Relaxed crystal structures

Cd3V2O8 (Pmc21), relaxed in r2SCAN:
{"group": "Pmc2_1", "cell": {"a": 6.902, "b": 5.355, "c": 9.848}, "sites": [["Cd", "2a", 0, 0.2522, 0], ["Cd", "4c", 0.2582, 0.2386, 0.3537], ["V", "2a", 0, 0.2541, 0.6791], ["V", "2b", 0.5, 0.2715, 0.0351], ["O", "2a", 0, 0.1617, 0.5027], ["O", "2a", 0, 0.422, 0.2181], ["O", "2b", 0.5, 0.0272, 0.4786], ["O", "2b", 0.5, 0.2846, 0.2086], ["O", "4c", 0.1898, 0.1249, 0.7545], ["O", "4c", 0.2906, 0.4195, 0.9816]]}

CsVWO6 (Imma), relaxed in r2SCAN:
{"group": "Imma", "cell": {"a": 7.009, "b": 7.253, "c": 10.104}, "sites": [["Cs", "4e", 0, 0.25, 0.6167], ["V", "4c", 0.25, 0.25, 0.25], ["W", "4a", 0, 0, 0], ["O", "4e", 0, 0.25, 0.3017], ["O", "4e", 0, 0.25, 0.9344], ["O", "16j", 0.1895, 0.0698, 0.124]]}

Ca3V2O8 (C2/m), relaxed in r2SCAN:
{"group": "C2/m", "cell": {"a": 9.833, "b": 5.496, "c": 6.828, "beta": 114.3}, "sites": [["Ca", "2a", 0, 0, 0], ["Ca", "4i", 0.1756, 0, 0.5847], ["V", "4i", 0.3939, 0, 0.2075], ["O", "4i", 0.2575, 0, 0.3056], ["O", "4i", 0.3177, 0, 0.938], ["O", "8j", -0.002, 0.2405, 0.2943]]}

Ag2VO2(AsO4) (P-1), relaxed in r2SCAN:
{"group": "P-1", "cell": {"a": 6.427, "b": 6.378, "c": 7.105, "alpha": 92.67, "beta": 115.9, "gamma": 89.44}, "sites": [["Ag", "2i", 0.1108, 0.3848, 0.2099], ["Ag", "2i", 0.3119, 0.5949, 0.6496], ["V", "2i", 0.1191, 0.0795, 0.7294], ["As", "2i", 0.3465, 0.8504, 0.1906], ["O", "2i", 0.0023, 0.7956, 0.5002], ["O", "2i", 0.1663, 0.9968, 0.2588], ["O", "2i", 0.2092, 0.2681, 0.908], ["O", "2i", 0.225, 0.8114, 0.9258], ["O", "2i", 0.3972, 0.6189, 0.3074], ["O", "2i", 0.4074, 0.0049, 0.7209]]}
